Relaxed structures from a DFT study of interstitial H at the C core of the basal 90° Shockley partial in SiC (P63mc)

They can include metastable forms and reference structures, such as a clean host or a free molecule. Learned potentials proposed many of the starting structures, and made any amorphous part.

The defect in the dipole's cell (C448HSi448, charge +1), relaxed in r2SCAN:
897
Lattice="19.5527 -20.1928 -1.5565 17.7566 20.1928 1.5522 0 0 12.3107" pbc="T T T"
C 8.881 -5.492 -0.054
Si 8.868 -2.415 -0.115
C 17.573 -17.964 -0.009
Si 19.368 -17.341 -0.003
C 19.452 -15.449 -0.006
Si 15.94 -14.79 -0.009
Si 21.243 -14.824 -0.006
C 15.969 -12.901 -0.01
C 21.283 -12.922 -0.01
Si 14.206 -12.268 -0.011
Si 19.512 -12.287 -0.01
Si 24.853 -12.314 -0.017
C 14.204 -10.396 -0.013
C 19.521 -10.395 -0.012
C 24.866 -10.402 -0.013
Si 12.429 -9.781 -0.014
Si 17.743 -9.763 -0.012
Si 23.084 -9.759 -0.012
Si 28.433 -9.767 -0.016
C 12.41 -7.906 -0.02
C 17.722 -7.871 -0.013
C 23.077 -7.847 -0.011
C 28.441 -7.836 -0.01
Si 8.881 -7.343 -0.031
Si 14.171 -7.275 -0.015
Si 19.491 -7.241 -0.012
Si 24.858 -7.204 -0.01
Si 30.233 -7.212 -0.017
C 14.13 -5.399 -0.015
C 19.44 -5.351 -0.013
C 24.831 -5.289 -0.006
C 30.258 -5.291 -0.02
Si 5.4 -4.817 -0.01
Si 10.63 -4.846 -0.031
Si 15.876 -4.745 -0.014
Si 21.204 -4.709 -0.013
Si 32.078 -4.694 -0.01
Si 26.619 -4.627 0.028
C 10.613 -2.985 -0.041
C 5.477 -2.93 0
C 15.78 -2.854 -0.011
C 21.094 -2.812 -0.016
C 32.157 -2.786 -0.014
Si 3.776 -2.242 0.025
Si 13.993 -2.247 -0.013
Si 19.274 -2.199 -0.013
Si 24.652 -2.125 0.008
Si 30.373 -2.116 -0.027
C 13.806 -0.359 0.008
C 19.073 -0.313 -0.01
C 35.997 -0.304 0.001
Si 12.005 0.243 0.023
C 26.568 -2.687 0.085
C 4.031 -0.35 0.088
Si 5.909 0.232 0.147
Si 27.186 0.546 0.351
Si 9.311 0.222 1.315
C 8.037 -3.07 1.424
Si 25.074 0.538 1.414
C 20.225 -17.98 1.54
Si 22.037 -17.363 1.545
C 22.117 -15.467 1.535
C 16.804 -15.43 1.53
Si 23.919 -14.854 1.529
Si 18.584 -14.806 1.531
C 13.326 -12.878 1.528
C 18.622 -12.911 1.529
C 23.953 -12.942 1.525
Si 16.857 -12.277 1.527
Si 22.179 -12.297 1.528
C 11.549 -10.404 1.525
C 16.859 -10.395 1.526
C 22.191 -10.396 1.527
C 27.539 -10.412 1.523
Si 9.773 -9.8 1.524
Si 15.084 -9.77 1.525
Si 20.409 -9.762 1.527
Si 25.76 -9.76 1.525
C 9.763 -7.936 1.514
C 15.063 -7.888 1.522
C 20.393 -7.862 1.527
C 25.762 -7.836 1.528
Si 11.524 -7.308 1.52
Si 16.825 -7.253 1.525
Si 22.168 -7.229 1.527
Si 27.548 -7.195 1.533
C 6.241 -5.469 1.528
C 11.498 -5.441 1.516
C 16.774 -5.368 1.525
C 22.122 -5.332 1.527
C 27.556 -5.272 1.544
Si 8.013 -4.9 1.484
Si 13.235 -4.774 1.519
Si 18.529 -4.726 1.526
Si 23.894 -4.681 1.53
Si 29.382 -4.663 1.532
C 13.152 -2.883 1.522
C 18.419 -2.832 1.526
C 23.783 -2.784 1.531
C 29.451 -2.761 1.533
Si 11.372 -2.289 1.508
Si 16.615 -2.215 1.53
Si 21.945 -2.178 1.527
Si 33.11 -2.177 1.531
C 11.12 -0.404 1.538
C 16.407 -0.329 1.546
C 21.709 -0.294 1.524
C 33.346 -0.282 1.508
Si 19.906 0.33 1.531
Si 35.155 0.339 1.532
Si 29.928 0.403 1.519
C 8.959 2.108 1.454
C 14.39 2.18 1.537
C 19.735 2.221 1.534
C 24.92 2.384 1.548
Si 10.752 2.757 1.512
Si 16.161 2.823 1.535
Si 21.474 2.869 1.535
Si 31.86 2.901 1.545
C 5.248 4.693 1.543
C 10.69 4.659 1.526
C 16.073 4.713 1.536
C 21.402 4.75 1.541
C 31.92 4.783 1.544
Si 7.057 5.303 1.515
Si 12.472 5.314 1.533
Si 17.842 5.356 1.538
Si 23.15 5.408 1.548
Si 28.429 5.466 1.547
C 7.078 7.226 1.529
C 12.446 7.225 1.537
C 17.801 7.251 1.541
C 23.121 7.284 1.546
C 28.428 7.327 1.542
Si 10.655 7.849 1.535
Si 16.014 7.869 1.54
Si 21.343 7.888 1.543
Si 26.652 7.922 1.548
C 10.658 9.769 1.54
C 16.007 9.764 1.543
C 21.328 9.764 1.543
C 26.644 9.781 1.539
Si 14.229 10.4 1.543
Si 19.557 10.396 1.544
Si 24.867 10.387 1.542
C 14.249 12.307 1.547
C 19.568 12.286 1.547
C 24.864 12.254 1.539
Si 16.037 12.928 1.548
Si 21.342 12.897 1.546
C 2.876 -2.874 1.554
Si 6.353 -2.369 1.558
Si 27.658 -2.104 1.599
C 1.329 -0.318 1.561
Si 3.137 0.3 1.583
Si 14.583 0.287 1.562
C 3.347 2.192 1.561
C 30.083 2.291 1.556
Si 5.179 2.791 1.558
Si 26.667 3 1.596
C 26.669 4.849 1.571
C 16.09 14.823 1.552
C 21.381 14.778 1.551
Si 17.886 15.448 1.555
C 17.994 17.345 1.563
Si 16.248 17.993 1.558
C 28.154 -0.242 1.717
C 6.72 -0.536 1.803
C 8.246 -0.541 2.579
Si 8.79 -2.366 2.94
C 8.876 -5.489 3.036
Si 10.611 -4.824 3.047
C 10.565 -2.93 3.048
Si 24.688 -2.127 3.041
C 30.797 -0.25 3.018
C 24.42 -0.241 2.998
Si 22.56 0.362 3.043
Si 7.936 2.725 2.997
C 7.952 4.644 3.037
C 17.569 -17.963 3.07
Si 19.363 -17.339 3.075
C 19.45 -15.447 3.071
Si 15.95 -14.777 3.069
Si 21.24 -14.822 3.071
C 15.976 -12.894 3.068
C 21.281 -12.92 3.067
Si 14.209 -12.27 3.068
Si 19.511 -12.287 3.068
Si 24.855 -12.315 3.061
C 14.205 -10.398 3.065
C 19.52 -10.395 3.066
C 24.867 -10.402 3.065
Si 12.431 -9.785 3.062
Si 17.742 -9.764 3.065
Si 23.085 -9.759 3.066
Si 28.432 -9.766 3.065
C 12.414 -7.915 3.054
C 17.72 -7.872 3.064
C 23.077 -7.847 3.066
C 28.441 -7.835 3.073
Si 8.881 -7.343 3.054
Si 14.171 -7.276 3.058
Si 19.49 -7.242 3.065
Si 24.859 -7.205 3.067
Si 30.233 -7.212 3.075
C 14.129 -5.398 3.055
C 19.438 -5.352 3.065
C 24.834 -5.292 3.066
C 30.26 -5.292 3.084
Si 5.398 -4.824 3.078
Si 15.872 -4.742 3.061
Si 21.202 -4.711 3.065
Si 32.084 -4.701 3.076
Si 26.622 -4.629 3.073
C 5.476 -2.947 3.098
C 15.768 -2.849 3.064
C 21.089 -2.816 3.065
C 32.174 -2.802 3.081
C 26.575 -2.692 3.073
Si 3.77 -2.251 3.097
Si 13.973 -2.244 3.067
Si 19.27 -2.2 3.065
Si 30.405 -2.121 3.071
C 3.954 -0.352 3.127
C 13.697 -0.363 3.112
C 19.064 -0.314 3.063
C 35.989 -0.302 3.081
Si 11.81 0.224 3.15
Si 0.494 0.321 3.102
Si 17.261 0.313 3.071
Si 32.556 0.368 3.058
C 6.062 2.128 3.085
C 11.665 2.122 3.077
C 17.081 2.206 3.07
C 22.363 2.247 3.075
C 32.705 2.258 3.079
C 27.529 2.377 3.143
Si 13.458 2.783 3.077
Si 18.833 2.845 3.07
Si 24.075 2.935 3.098
Si 34.484 2.875 3.08
Si 29.28 3.005 3.09
C 13.381 4.681 3.073
C 18.747 4.731 3.075
C 24.036 4.802 3.097
C 29.301 4.853 3.082
Si 9.759 5.277 3.063
Si 15.161 5.335 3.076
Si 20.504 5.376 3.079
Si 31.072 5.443 3.082
Si 25.785 5.451 3.104
C 9.759 7.206 3.073
C 15.124 7.238 3.078
C 20.466 7.262 3.081
C 25.772 7.314 3.09
Si 7.978 7.858 3.071
Si 13.334 7.858 3.078
Si 18.685 7.879 3.08
Si 23.995 7.907 3.085
Si 29.312 7.927 3.082
C 13.332 9.765 3.082
C 18.672 9.765 3.082
C 23.983 9.771 3.081
Si 11.553 10.414 3.08
Si 16.898 10.398 3.082
Si 22.209 10.389 3.082
C 11.567 12.34 3.085
C 16.915 12.296 3.086
C 22.21 12.266 3.084
Si 13.364 12.947 3.085
Si 18.696 12.916 3.087
Si 23.983 12.862 3.08
C 18.746 14.806 3.092
C 13.407 14.85 3.087
Si 20.531 15.425 3.093
Si 15.217 15.465 3.09
C 15.319 17.365 3.093
Si 18.901 17.977 3.104
Si 5.749 0.237 3.179
Si 27.865 0.571 3.427
Si 8.311 0.209 4.352
C 8.046 -3.013 4.525
Si 29.98 0.544 4.488
C 8.79 2.078 4.524
C 20.222 -17.978 4.613
Si 22.032 -17.358 4.619
C 22.116 -15.464 4.61
C 16.802 -15.432 4.609
Si 18.583 -14.807 4.611
Si 23.917 -14.85 4.604
C 13.323 -12.885 4.607
C 18.622 -12.911 4.608
C 23.952 -12.939 4.601
Si 16.857 -12.277 4.607
Si 22.178 -12.296 4.605
C 11.551 -10.405 4.602
C 16.859 -10.395 4.605
C 22.191 -10.395 4.605
C 27.539 -10.413 4.601
Si 9.774 -9.805 4.601
Si 15.084 -9.769 4.603
Si 20.409 -9.761 4.605
Si 25.76 -9.759 4.604
C 9.766 -7.945 4.59
C 15.061 -7.885 4.599
C 20.394 -7.86 4.604
C 25.761 -7.834 4.607
Si 11.526 -7.316 4.588
Si 16.824 -7.253 4.601
Si 22.171 -7.226 4.604
Si 27.543 -7.186 4.612
C 6.251 -5.466 4.608
C 11.505 -5.453 4.578
C 16.773 -5.368 4.6
C 22.129 -5.327 4.604
C 27.534 -5.248 4.623
Si 8.014 -4.872 4.57
Si 13.245 -4.792 4.596
Si 18.528 -4.726 4.602
Si 23.906 -4.674 4.604
Si 29.337 -4.614 4.609
C 2.877 -2.867 4.635
C 13.178 -2.911 4.599
C 18.417 -2.833 4.602
C 23.818 -2.768 4.595
C 29.335 -2.634 4.606
Si 11.408 -2.36 4.616
Si 6.363 -2.303 4.632
Si 16.615 -2.215 4.602
Si 21.959 -2.177 4.597
Si 33.121 -2.178 4.612
C 16.419 -0.329 4.604
C 21.716 -0.294 4.575
C 33.348 -0.283 4.609
Si 14.603 0.289 4.612
Si 19.91 0.33 4.591
Si 35.151 0.339 4.621
Si 25.122 0.393 4.591
C 3.361 2.188 4.646
C 14.408 2.182 4.606
C 19.733 2.221 4.607
C 24.964 2.286 4.627
C 30.137 2.39 4.622
Si 10.685 2.683 4.595
Si 5.198 2.781 4.643
Si 16.171 2.826 4.608
Si 21.47 2.869 4.611
Si 31.893 2.942 4.62
C 10.656 4.618 4.606
C 5.254 4.686 4.625
C 16.078 4.715 4.612
C 21.4 4.752 4.617
C 26.666 4.837 4.646
C 31.939 4.811 4.62
Si 7.063 5.293 4.597
Si 12.455 5.294 4.61
Si 17.845 5.358 4.615
Si 23.144 5.419 4.624
Si 28.428 5.455 4.63
C 7.08 7.22 4.608
C 12.437 7.214 4.614
C 17.803 7.252 4.618
C 23.118 7.291 4.623
C 28.428 7.32 4.623
Si 10.653 7.851 4.613
Si 16.016 7.87 4.617
Si 21.341 7.891 4.621
Si 26.653 7.92 4.626
C 10.658 9.77 4.618
C 16.007 9.765 4.62
C 21.327 9.766 4.621
C 26.644 9.778 4.617
Si 14.229 10.402 4.62
Si 19.556 10.396 4.622
Si 24.868 10.385 4.62
C 14.248 12.31 4.623
C 19.566 12.285 4.625
C 24.864 12.253 4.617
Si 16.037 12.929 4.625
Si 21.341 12.895 4.625
C 16.089 14.824 4.629
C 21.378 14.775 4.63
Si 17.885 15.449 4.632
C 17.993 17.348 4.64
Si 16.245 17.993 4.635
Si 27.387 -2.076 4.666
C 6.564 -0.406 4.729
C 1.344 -0.318 4.651
Si 3.166 0.297 4.681
Si 26.67 2.981 4.67
C 11.014 -0.531 4.814
C 26.9 -0.235 4.779
C 9.474 -0.555 5.547
Si 8.97 -2.387 5.99
C 17.573 -17.964 6.146
C 19.452 -15.448 6.15
Si 15.94 -14.79 6.147
Si 21.242 -14.824 6.15
C 15.97 -12.902 6.145
C 21.282 -12.921 6.146
Si 14.207 -12.269 6.144
Si 19.512 -12.287 6.145
Si 24.853 -12.314 6.139
C 14.205 -10.397 6.142
C 19.52 -10.395 6.144
C 24.866 -10.402 6.142
Si 12.43 -9.784 6.141
Si 17.743 -9.763 6.143
Si 23.084 -9.759 6.143
Si 28.433 -9.767 6.14
C 12.411 -7.911 6.135
C 17.721 -7.871 6.14
C 23.077 -7.847 6.144
C 28.441 -7.835 6.146
Si 8.882 -7.352 6.126
Si 14.171 -7.277 6.139
Si 19.491 -7.242 6.142
Si 24.858 -7.204 6.146
Si 30.233 -7.212 6.139
C 8.888 -5.504 6.102
C 14.131 -5.401 6.139
C 19.44 -5.351 6.14
C 24.831 -5.289 6.149
C 30.258 -5.291 6.135
Si 10.643 -4.884 6.135
Si 5.401 -4.815 6.145
Si 15.877 -4.746 6.14
Si 21.205 -4.709 6.141
Si 32.078 -4.694 6.145
C 10.653 -3.053 6.141
C 15.781 -2.855 6.143
C 21.096 -2.813 6.137
C 32.157 -2.785 6.141
Si 13.995 -2.25 6.141
Si 19.276 -2.199 6.138
Si 30.373 -2.116 6.128
C 19.081 -0.313 6.135
C 24.26 -0.262 6.102
C 30.638 -0.22 6.082
Si 17.271 0.313 6.139
Si 22.502 0.356 6.126
Si 32.498 0.375 6.129
C 11.7 2.123 6.126
C 17.084 2.206 6.146
C 22.355 2.247 6.147
Si 7.955 2.72 6.109
Si 13.477 2.797 6.137
Si 18.836 2.844 6.148
Si 24.071 2.938 6.149
C 7.959 4.642 6.134
C 13.389 4.69 6.147
Si 9.761 5.281 6.143
Si 15.166 5.34 6.15
Si 7.978 7.859 6.149
Si 19.367 -17.34 6.153
Si 26.619 -4.627 6.183
C 5.477 -2.929 6.155
C 26.568 -2.687 6.24
Si 3.777 -2.24 6.179
Si 24.652 -2.125 6.163
C 13.804 -0.362 6.154
C 4.034 -0.347 6.243
C 35.993 -0.304 6.155
Si 12.002 0.231 6.188
Si 0.485 0.324 6.174
C 6.095 2.14 6.201
C 32.695 2.258 6.157
C 27.518 2.357 6.221
Si 34.481 2.872 6.162
Si 29.271 2.957 6.176
C 18.749 4.731 6.153
C 24.034 4.803 6.157
C 29.295 4.824 6.168
Si 20.506 5.375 6.157
Si 25.785 5.448 6.178
Si 31.065 5.432 6.161
C 9.76 7.209 6.15
C 15.127 7.241 6.155
C 20.467 7.262 6.159
C 25.772 7.312 6.166
Si 13.336 7.858 6.152
Si 18.685 7.879 6.158
Si 23.995 7.906 6.163
Si 29.313 7.927 6.159
C 13.334 9.764 6.157
C 18.672 9.765 6.16
C 23.983 9.77 6.159
Si 11.555 10.41 6.158
Si 16.898 10.399 6.16
Si 22.21 10.39 6.16
C 11.572 12.329 6.163
C 16.915 12.297 6.163
C 22.214 12.268 6.162
Si 13.367 12.945 6.164
Si 18.696 12.917 6.165
Si 23.988 12.864 6.159
C 13.412 14.847 6.169
C 18.745 14.808 6.17
Si 20.531 15.428 6.172
Si 15.22 15.463 6.169
C 15.325 17.363 6.173
Si 18.901 17.978 6.184
Si 5.913 0.243 6.307
Si 27.186 0.546 6.507
Si 9.426 0.204 7.396
C 8.065 -3.028 7.536
Si 8.024 -4.877 7.622
Si 25.073 0.537 7.57
C 8.98 2.092 7.586
C 20.225 -17.98 7.695
Si 22.036 -17.363 7.7
C 22.117 -15.467 7.691
C 16.804 -15.43 7.685
Si 23.919 -14.854 7.685
Si 18.584 -14.806 7.687
C 13.326 -12.879 7.684
C 18.622 -12.911 7.684
C 23.953 -12.942 7.681
Si 16.857 -12.278 7.683
Si 22.178 -12.297 7.684
C 11.55 -10.405 7.682
C 16.86 -10.395 7.681
C 22.191 -10.396 7.683
C 27.54 -10.413 7.679
Si 9.773 -9.803 7.681
Si 15.085 -9.771 7.68
Si 20.409 -9.763 7.683
Si 25.761 -9.76 7.681
C 9.765 -7.94 7.671
C 15.064 -7.889 7.677
C 20.392 -7.862 7.682
C 25.762 -7.836 7.684
Si 11.529 -7.318 7.681
Si 16.826 -7.255 7.679
Si 22.168 -7.229 7.682
Si 27.548 -7.195 7.689
C 6.251 -5.458 7.679
C 11.509 -5.458 7.683
C 16.777 -5.37 7.678
C 22.122 -5.332 7.682
C 27.556 -5.272 7.7
Si 13.244 -4.783 7.678
Si 18.532 -4.727 7.679
Si 23.894 -4.682 7.685
Si 29.382 -4.663 7.688
C 2.871 -2.874 7.705
C 13.177 -2.893 7.684
C 18.428 -2.834 7.678
C 23.784 -2.784 7.686
C 29.451 -2.761 7.688
Si 6.364 -2.361 7.697
Si 11.405 -2.306 7.67
Si 16.629 -2.216 7.678
Si 21.946 -2.179 7.681
Si 33.11 -2.177 7.686
C 11.199 -0.416 7.718
C 1.322 -0.318 7.712
C 16.445 -0.33 7.679
C 21.709 -0.294 7.678
C 33.345 -0.282 7.663
Si 3.127 0.303 7.729
Si 14.645 0.292 7.683
Si 19.907 0.329 7.683
Si 35.154 0.339 7.687
Si 29.928 0.403 7.674
C 3.345 2.194 7.715
C 14.407 2.184 7.681
C 19.735 2.221 7.688
C 30.083 2.291 7.712
C 24.919 2.384 7.704
Si 5.177 2.799 7.711
Si 10.771 2.76 7.661
Si 16.172 2.828 7.685
Si 21.474 2.869 7.69
Si 31.86 2.901 7.7
C 5.246 4.697 7.699
C 10.694 4.661 7.68
C 16.079 4.717 7.69
C 21.402 4.75 7.697
C 26.669 4.849 7.726
C 31.921 4.783 7.7
Si 7.057 5.302 7.672
Si 12.476 5.318 7.687
Si 17.846 5.359 7.692
Si 23.15 5.407 7.704
Si 28.429 5.465 7.703
C 7.078 7.225 7.686
C 12.446 7.227 7.692
C 17.803 7.252 7.696
C 23.122 7.283 7.702
C 28.428 7.326 7.698
Si 10.656 7.85 7.691
Si 16.016 7.871 7.695
Si 21.343 7.889 7.699
Si 26.652 7.921 7.703
C 10.658 9.769 7.696
C 16.007 9.765 7.698
C 21.329 9.765 7.699
C 26.644 9.778 7.695
Si 14.229 10.4 7.698
Si 19.557 10.396 7.699
Si 24.867 10.385 7.697
C 14.248 12.308 7.702
C 19.568 12.286 7.702
C 24.865 12.25 7.695
Si 16.037 12.928 7.703
Si 21.343 12.897 7.702
C 16.089 14.823 7.708
C 21.382 14.778 7.706
Si 17.884 15.448 7.71
C 17.991 17.345 7.717
Si 16.245 17.993 7.712
Si 27.658 -2.104 7.755
Si 26.667 2.999 7.752
C 6.739 -0.527 7.936
C 28.154 -0.242 7.872
C 8.28 -0.531 8.671
Si 8.8 -2.363 9.082
Si 7.948 2.706 9.14
C 17.569 -17.963 9.225
Si 19.364 -17.34 9.231
C 19.45 -15.448 9.227
Si 15.95 -14.777 9.225
Si 21.24 -14.823 9.227
C 15.976 -12.894 9.223
C 21.281 -12.921 9.223
Si 14.209 -12.27 9.224
Si 19.511 -12.287 9.223
Si 24.855 -12.317 9.217
C 14.206 -10.399 9.221
C 19.52 -10.395 9.222
C 24.867 -10.403 9.22
Si 12.432 -9.786 9.22
Si 17.742 -9.765 9.221
Si 23.085 -9.76 9.221
Si 28.433 -9.767 9.22
C 12.417 -7.917 9.216
C 17.721 -7.872 9.219
C 23.077 -7.848 9.221
C 28.441 -7.835 9.228
Si 8.881 -7.336 9.205
Si 14.175 -7.279 9.215
Si 19.49 -7.242 9.22
Si 24.859 -7.206 9.222
Si 30.233 -7.212 9.231
C 8.875 -5.478 9.182
C 14.138 -5.403 9.212
C 19.439 -5.352 9.22
C 24.833 -5.292 9.222
C 30.259 -5.292 9.239
Si 5.398 -4.822 9.226
Si 10.614 -4.823 9.201
Si 15.882 -4.746 9.217
Si 21.203 -4.711 9.221
Si 32.084 -4.701 9.231
Si 26.622 -4.629 9.228
C 5.474 -2.947 9.234
C 10.571 -2.929 9.198
C 15.793 -2.855 9.217
C 21.09 -2.817 9.22
C 32.174 -2.802 9.237
C 26.575 -2.692 9.229
Si 3.766 -2.251 9.241
Si 14.011 -2.245 9.216
Si 19.274 -2.201 9.221
Si 24.687 -2.127 9.196
Si 30.405 -2.121 9.227
C 13.832 -0.356 9.218
C 19.069 -0.316 9.218
C 30.797 -0.25 9.173
C 35.988 -0.302 9.236
C 24.418 -0.241 9.154
Si 12.028 0.245 9.215
Si 17.269 0.313 9.224
Si 22.557 0.362 9.2
Si 32.556 0.368 9.214
C 6.063 2.128 9.232
C 11.704 2.129 9.211
C 17.083 2.205 9.225
C 22.362 2.247 9.231
C 32.705 2.258 9.235
Si 13.481 2.799 9.225
Si 18.834 2.845 9.226
Si 34.484 2.875 9.236
Si 29.28 3.005 9.245
C 7.957 4.631 9.19
C 13.392 4.691 9.226
C 18.749 4.731 9.231
C 29.301 4.853 9.238
Si 9.763 5.273 9.217
Si 15.168 5.341 9.23
Si 20.505 5.376 9.234
Si 31.072 5.442 9.238
C 9.759 7.203 9.228
C 15.127 7.242 9.234
C 20.467 7.263 9.237
C 25.772 7.314 9.246
Si 7.979 7.857 9.227
Si 13.336 7.859 9.234
Si 18.685 7.879 9.235
Si 23.995 7.907 9.241
Si 29.312 7.926 9.238
C 13.332 9.766 9.237
C 18.672 9.765 9.237
C 23.983 9.771 9.237
Si 11.553 10.415 9.236
Si 16.898 10.399 9.238
Si 22.21 10.391 9.238
C 11.567 12.34 9.24
C 16.915 12.297 9.241
C 22.214 12.27 9.239
Si 13.364 12.947 9.24
Si 18.696 12.916 9.242
Si 23.988 12.868 9.234
C 18.745 14.806 9.247
C 13.407 14.85 9.243
Si 20.529 15.425 9.246
Si 15.217 15.465 9.246
C 15.318 17.365 9.249
C 3.939 -0.353 9.265
Si 5.724 0.242 9.295
Si 0.493 0.321 9.256
C 27.529 2.377 9.299
Si 24.074 2.934 9.254
C 24.036 4.802 9.253
Si 25.785 5.45 9.26
Si 18.897 17.978 9.256
Si 27.865 0.571 9.583
Si 8.242 0.212 10.509
Si 29.98 0.544 10.644
C 9.765 -7.937 10.743
Si 11.526 -7.308 10.746
C 11.505 -5.439 10.737
Si 8.008 -4.868 10.716
Si 13.254 -4.791 10.749
C 8.031 -3.011 10.664
C 13.198 -2.916 10.748
Si 11.438 -2.343 10.739
C 21.712 -0.294 10.733
Si 25.122 0.393 10.747
C 8.801 2.057 10.68
Si 10.704 2.668 10.737
Si 7.065 5.286 10.75
C 20.224 -17.979 10.769
Si 22.034 -17.361 10.775
C 22.117 -15.466 10.765
C 16.802 -15.432 10.764
Si 23.919 -14.853 10.759
Si 18.584 -14.807 10.766
C 13.323 -12.884 10.762
C 18.622 -12.912 10.763
C 23.953 -12.942 10.756
Si 16.857 -12.277 10.763
Si 22.178 -12.297 10.76
C 11.55 -10.404 10.759
C 16.859 -10.395 10.761
C 22.191 -10.396 10.76
C 27.539 -10.415 10.755
Si 9.773 -9.801 10.756
Si 15.085 -9.769 10.759
Si 20.41 -9.762 10.76
Si 25.761 -9.76 10.759
C 15.063 -7.886 10.757
C 20.394 -7.86 10.759
C 25.761 -7.834 10.762
Si 16.825 -7.254 10.758
Si 22.171 -7.226 10.76
Si 27.543 -7.186 10.767
C 6.246 -5.464 10.76
C 16.776 -5.369 10.758
C 22.129 -5.327 10.76
C 27.534 -5.248 10.778
Si 18.53 -4.727 10.759
Si 23.905 -4.674 10.759
Si 29.337 -4.614 10.764
C 2.879 -2.867 10.787
C 18.423 -2.834 10.76
C 23.817 -2.768 10.752
C 29.334 -2.634 10.761
Si 6.343 -2.308 10.769
Si 16.624 -2.217 10.761
Si 21.957 -2.177 10.754
Si 33.121 -2.178 10.767
Si 27.387 -2.076 10.822
C 11.376 -0.491 10.761
C 6.494 -0.409 10.836
C 1.345 -0.319 10.804
H 10.31 -0.268 10.761
C 16.435 -0.33 10.767
C 33.349 -0.283 10.765
Si 3.166 0.294 10.833
Si 14.632 0.291 10.771
Si 19.904 0.329 10.751
Si 35.153 0.339 10.777
C 3.362 2.185 10.799
C 14.411 2.184 10.764
C 19.73 2.22 10.765
C 24.963 2.286 10.783
C 30.137 2.39 10.777
Si 5.2 2.775 10.795
Si 16.173 2.827 10.765
Si 21.468 2.868 10.767
Si 31.893 2.942 10.776
Si 26.67 2.981 10.825
C 10.661 4.608 10.756
C 5.255 4.682 10.779
C 16.08 4.716 10.768
C 21.4 4.751 10.773
C 26.666 4.837 10.802
C 31.939 4.811 10.776
Si 12.458 5.293 10.763
Si 17.847 5.358 10.771
Si 23.144 5.419 10.78
Si 28.428 5.455 10.786
C 7.081 7.216 10.762
C 12.438 7.213 10.769
C 17.803 7.252 10.774
C 23.118 7.291 10.779
C 28.428 7.32 10.778
Si 10.654 7.849 10.767
Si 16.017 7.871 10.773
Si 21.341 7.892 10.776
Si 26.653 7.92 10.782
C 10.658 9.769 10.773
C 16.007 9.766 10.776
C 21.327 9.767 10.776
C 26.644 9.779 10.773
Si 14.23 10.402 10.775
Si 19.556 10.396 10.777
Si 24.868 10.388 10.774
C 14.248 12.31 10.779
C 19.567 12.285 10.78
C 24.865 12.256 10.772
Si 16.037 12.929 10.78
Si 21.341 12.896 10.779
C 16.089 14.824 10.784
C 21.379 14.776 10.783
Si 17.885 15.449 10.787
C 17.993 17.348 10.795
Si 16.244 17.993 10.79
C 26.899 -0.235 10.934
C 8.877 -0.583 12.035
C 30.638 -0.22 12.237
C 24.259 -0.262 12.257
Si 0.49 0.322 12.331
Si 17.258 0.312 12.311
Si 22.501 0.356 12.282
Si 32.498 0.375 12.284
C 11.692 2.126 12.286
C 17.079 2.205 12.308
C 22.355 2.247 12.303
C 32.695 2.258 12.313
Si 7.954 2.714 12.269
Si 13.473 2.795 12.295
Si 18.833 2.843 12.307
Si 24.071 2.938 12.305
Si 34.481 2.872 12.317
Si 29.272 2.957 12.331
C 7.96 4.637 12.287
C 13.388 4.688 12.303
C 18.748 4.729 12.31
C 24.034 4.803 12.312
C 29.295 4.824 12.323
Si 9.763 5.274 12.295
Si 15.165 5.339 12.305
Si 20.505 5.375 12.313
Si 25.785 5.449 12.333
Si 31.065 5.433 12.316
C 9.76 7.204 12.304
C 15.127 7.24 12.31
C 20.466 7.262 12.315
C 25.772 7.313 12.322
Si 7.979 7.856 12.303
Si 13.336 7.857 12.308
Si 18.685 7.879 12.314
Si 23.995 7.907 12.318
Si 29.312 7.928 12.315
C 13.334 9.763 12.312
C 18.672 9.765 12.316
C 23.984 9.771 12.314
Si 11.555 10.41 12.313
Si 16.898 10.398 12.316
Si 22.21 10.39 12.315
C 11.572 12.329 12.318
C 16.915 12.297 12.319
C 22.213 12.268 12.317
Si 13.367 12.945 12.32
Si 18.696 12.917 12.32
Si 23.986 12.865 12.313
C 13.413 14.847 12.324
C 18.746 14.808 12.324
Si 20.532 15.428 12.326
Si 15.22 15.463 12.324
C 15.326 17.364 12.329
Si 18.903 17.978 12.338
C 6.097 2.13 12.354
C 27.518 2.357 12.376
